Relaxed structures: CsLiMnTe2

Biaxial strain was applied to CsLiMnTe2 in the (001) plane. Positive strain is tensile. The atoms and the rest of the lattice relaxed, so that the only stress is the imposed one.

CsLiMnTe2 (I-4m2), spin-polarized, not the ground state, relaxed in MS-B86bl (VASP):
{"group": "I-4m2", "cell": {"a": 4.666, "c": 15.995}, "sites": [["Cs", "2a", 0, 0, 0], ["Li", "2c", 0, 0.5, 0.25], ["Mn", "2d", 0, 0.5, 0.75], ["Te", "4e", 0, 0, 0.3467]]}

CsLiMnTe2 (I-4m2), spin-polarized, not the ground state, relaxed in HSEsol (our DFT code):
{"group": "I-4m2", "cell": {"a": 4.551, "c": 15.384}, "sites": [["Cs", "2a", 0, 0, 0], ["Li", "2c", 0, 0.5, 0.25], ["Mn", "2d", 0, 0.5, 0.75], ["Te", "4e", 0, 0, 0.3522]]}

CsLiMnTe2 (I-4m2), -1.6% biaxial strain in the (001) plane, spin-polarized, not the ground state, relaxed in HSE06 (our DFT code):
{"group": "I-4m2", "cell": {"a": 4.541, "c": 15.918}, "sites": [["Cs", "2a", 0, 0, 0], ["Li", "2c", 0, 0.5, 0.25], ["Mn", "2d", 0, 0.5, 0.75], ["Te", "4e", 0, 0, 0.3509]]}

CsLiMnTe2 (I-4m2), -1.6% biaxial strain in the (001) plane, spin-polarized, not the ground state, relaxed in PBEsol (our DFT code):
{"group": "I-4m2", "cell": {"a": 4.436, "c": 15.466}, "sites": [["Cs", "2a", 0, 0, 0], ["Li", "2c", 0, 0.5, 0.25], ["Mn", "2d", 0, 0.5, 0.75], ["Te", "4e", 0, 0, 0.3525]]}

CsLiMnTe2 (I-4m2), -1.6% biaxial strain in the (001) plane, spin-polarized, not the ground state, relaxed in r2SCAN (our DFT code):
{"group": "I-4m2", "cell": {"a": 4.526, "c": 15.862}, "sites": [["Cs", "2a", 0, 0, 0], ["Li", "2c", 0, 0.5, 0.25], ["Mn", "2d", 0, 0.5, 0.75], ["Te", "4e", 0, 0, 0.3507]]}

CsLiMnTe2 (I-4m2), -1.6% biaxial strain in the (001) plane, spin-polarized, not the ground state, relaxed in MS-B86bl (VASP):
{"group": "I-4m2", "cell": {"a": 4.593, "c": 16.226}, "sites": [["Cs", "2a", 0, 0, 0], ["Li", "2c", 0, 0.5, 0.25], ["Mn", "2d", 0, 0.5, 0.75], ["Te", "4e", 0, 0, 0.3474]]}

CsLiMnTe2 (I-4m2), -1.6% biaxial strain in the (001) plane, spin-polarized, not the ground state, relaxed in HSEsol (our DFT code):
{"group": "I-4m2", "cell": {"a": 4.478, "c": 15.589}, "sites": [["Cs", "2a", 0, 0, 0], ["Li", "2c", 0, 0.5, 0.25], ["Mn", "2d", 0, 0.5, 0.75], ["Te", "4e", 0, 0, 0.3528]]}

CsLiMnTe2 (I-4m2), -0.8% biaxial strain in the (001) plane, spin-polarized, not the ground state, relaxed in HSE06 (our DFT code):
{"group": "I-4m2", "cell": {"a": 4.578, "c": 15.821}, "sites": [["Cs", "2a", 0, 0, 0], ["Li", "2c", 0, 0.5, 0.25], ["Mn", "2d", 0, 0.5, 0.75], ["Te", "4e", 0, 0, 0.3505]]}

CsLiMnTe2 (I-4m2), -0.8% biaxial strain in the (001) plane, spin-polarized, not the ground state, relaxed in PBEsol (our DFT code):
{"group": "I-4m2", "cell": {"a": 4.472, "c": 15.351}, "sites": [["Cs", "2a", 0, 0, 0], ["Li", "2c", 0, 0.5, 0.25], ["Mn", "2d", 0, 0.5, 0.75], ["Te", "4e", 0, 0, 0.3523]]}

CsLiMnTe2 (I-4m2), -0.8% biaxial strain in the (001) plane, spin-polarized, not the ground state, relaxed in r2SCAN (our DFT code):
{"group": "I-4m2", "cell": {"a": 4.563, "c": 15.756}, "sites": [["Cs", "2a", 0, 0, 0], ["Li", "2c", 0, 0.5, 0.25], ["Mn", "2d", 0, 0.5, 0.75], ["Te", "4e", 0, 0, 0.3505]]}

CsLiMnTe2 (I-4m2), -0.8% biaxial strain in the (001) plane, spin-polarized, not the ground state, relaxed in MS-B86bl (VASP):
{"group": "I-4m2", "cell": {"a": 4.63, "c": 16.078}, "sites": [["Cs", "2a", 0, 0, 0], ["Li", "2c", 0, 0.5, 0.25], ["Mn", "2d", 0, 0.5, 0.75], ["Te", "4e", 0, 0, 0.3472]]}

CsLiMnTe2 (I-4m2), -0.8% biaxial strain in the (001) plane, spin-polarized, not the ground state, relaxed in HSEsol (our DFT code):
{"group": "I-4m2", "cell": {"a": 4.515, "c": 15.485}, "sites": [["Cs", "2a", 0, 0, 0], ["Li", "2c", 0, 0.5, 0.25], ["Mn", "2d", 0, 0.5, 0.75], ["Te", "4e", 0, 0, 0.3525]]}

CsLiMnTe2 (I-4m2), +0.8% biaxial strain in the (001) plane, spin-polarized, not the ground state, relaxed in HSE06 (our DFT code):
{"group": "I-4m2", "cell": {"a": 4.652, "c": 15.627}, "sites": [["Cs", "2a", 0, 0, 0], ["Li", "2c", 0, 0.5, 0.25], ["Mn", "2d", 0, 0.5, 0.75], ["Te", "4e", 0, 0, 0.3497]]}

CsLiMnTe2 (I-4m2), +0.8% biaxial strain in the (001) plane, spin-polarized, not the ground state, relaxed in PBEsol (our DFT code):
{"group": "I-4m2", "cell": {"a": 4.544, "c": 15.126}, "sites": [["Cs", "2a", 0, 0, 0], ["Li", "2c", 0, 0.5, 0.25], ["Mn", "2d", 0, 0.5, 0.75], ["Te", "4e", 0, 0, 0.3517]]}

CsLiMnTe2 (I-4m2), +0.8% biaxial strain in the (001) plane, spin-polarized, not the ground state, relaxed in r2SCAN (our DFT code):
{"group": "I-4m2", "cell": {"a": 4.637, "c": 15.547}, "sites": [["Cs", "2a", 0, 0, 0], ["Li", "2c", 0, 0.5, 0.25], ["Mn", "2d", 0, 0.5, 0.75], ["Te", "4e", 0, 0, 0.3498]]}

CsLiMnTe2 (I-4m2), +0.8% biaxial strain in the (001) plane, spin-polarized, not the ground state, relaxed in MS-B86bl (VASP):
{"group": "I-4m2", "cell": {"a": 4.705, "c": 15.909}, "sites": [["Cs", "2a", 0, 0, 0], ["Li", "2c", 0, 0.5, 0.25], ["Mn", "2d", 0, 0.5, 0.75], ["Te", "4e", 0, 0, 0.3462]]}

CsLiMnTe2 (I-4m2), +0.8% biaxial strain in the (001) plane, spin-polarized, not the ground state, relaxed in HSEsol (our DFT code):
{"group": "I-4m2", "cell": {"a": 4.587, "c": 15.279}, "sites": [["Cs", "2a", 0, 0, 0], ["Li", "2c", 0, 0.5, 0.25], ["Mn", "2d", 0, 0.5, 0.75], ["Te", "4e", 0, 0, 0.3518]]}

CsLiMnTe2 (I-4m2), +1.6% biaxial strain in the (001) plane, spin-polarized, not the ground state, relaxed in HSE06 (our DFT code):
{"group": "I-4m2", "cell": {"a": 4.689, "c": 15.53}, "sites": [["Cs", "2a", 0, 0, 0], ["Li", "2c", 0, 0.5, 0.25], ["Mn", "2d", 0, 0.5, 0.75], ["Te", "4e", 0, 0, 0.3493]]}

CsLiMnTe2 (I-4m2), +1.6% biaxial strain in the (001) plane, spin-polarized, not the ground state, relaxed in PBEsol (our DFT code):
{"group": "I-4m2", "cell": {"a": 4.58, "c": 15.014}, "sites": [["Cs", "2a", 0, 0, 0], ["Li", "2c", 0, 0.5, 0.25], ["Mn", "2d", 0, 0.5, 0.75], ["Te", "4e", 0, 0, 0.3513]]}

CsLiMnTe2 (I-4m2), +1.6% biaxial strain in the (001) plane, spin-polarized, not the ground state, relaxed in r2SCAN (our DFT code):
{"group": "I-4m2", "cell": {"a": 4.674, "c": 15.442}, "sites": [["Cs", "2a", 0, 0, 0], ["Li", "2c", 0, 0.5, 0.25], ["Mn", "2d", 0, 0.5, 0.75], ["Te", "4e", 0, 0, 0.3494]]}

CsLiMnTe2 (I-4m2), +1.6% biaxial strain in the (001) plane, spin-polarized, not the ground state, relaxed in MS-B86bl (VASP):
{"group": "I-4m2", "cell": {"a": 4.742, "c": 15.819}, "sites": [["Cs", "2a", 0, 0, 0], ["Li", "2c", 0, 0.5, 0.25], ["Mn", "2d", 0, 0.5, 0.75], ["Te", "4e", 0, 0, 0.3457]]}

CsLiMnTe2 (I-4m2), +1.6% biaxial strain in the (001) plane, spin-polarized, not the ground state, relaxed in HSEsol (our DFT code):
{"group": "I-4m2", "cell": {"a": 4.624, "c": 15.177}, "sites": [["Cs", "2a", 0, 0, 0], ["Li", "2c", 0, 0.5, 0.25], ["Mn", "2d", 0, 0.5, 0.75], ["Te", "4e", 0, 0, 0.3514]]}

CsLiMnTe2 (I-4m2), +1.6% biaxial strain in the (001) plane, other dimensions held, spin-polarized, not the ground state, relaxed in HSE06 (our DFT code):
{"group": "I-4m2", "cell": {"a": 4.689, "c": 15.724}, "sites": [["Cs", "2a", 0, 0, 0], ["Li", "2c", 0, 0.5, 0.25], ["Mn", "2d", 0, 0.5, 0.75], ["Te", "4e", 0, 0, 0.3485]]}

CsLiMnTe2 (I-4m2), +1.6% biaxial strain in the (001) plane, other dimensions held, spin-polarized, not the ground state, relaxed in PBEsol (our DFT code):
{"group": "I-4m2", "cell": {"a": 4.58, "c": 15.239}, "sites": [["Cs", "2a", 0, 0, 0], ["Li", "2c", 0, 0.5, 0.25], ["Mn", "2d", 0, 0.5, 0.75], ["Te", "4e", 0, 0, 0.3504]]}

CsLiMnTe2 (I-4m2), +1.6% biaxial strain in the (001) plane, other dimensions held, spin-polarized, not the ground state, relaxed in r2SCAN (our DFT code):
{"group": "I-4m2", "cell": {"a": 4.674, "c": 15.651}, "sites": [["Cs", "2a", 0, 0, 0], ["Li", "2c", 0, 0.5, 0.25], ["Mn", "2d", 0, 0.5, 0.75], ["Te", "4e", 0, 0, 0.3486]]}

CsLiMnTe2 (I-4m2), +1.6% biaxial strain in the (001) plane, other dimensions held, spin-polarized, not the ground state, relaxed in MS-B86bl (VASP):
{"group": "I-4m2", "cell": {"a": 4.742, "c": 15.996}, "sites": [["Cs", "2a", 0, 0, 0], ["Li", "2c", 0, 0.5, 0.25], ["Mn", "2d", 0, 0.5, 0.75], ["Te", "4e", 0, 0, 0.345]]}

CsLiMnTe2 (I-4m2), +1.6% biaxial strain in the (001) plane, other dimensions held, spin-polarized, not the ground state, relaxed in HSEsol (our DFT code):
{"group": "I-4m2", "cell": {"a": 4.624, "c": 15.383}, "sites": [["Cs", "2a", 0, 0, 0], ["Li", "2c", 0, 0.5, 0.25], ["Mn", "2d", 0, 0.5, 0.75], ["Te", "4e", 0, 0, 0.3506]]}
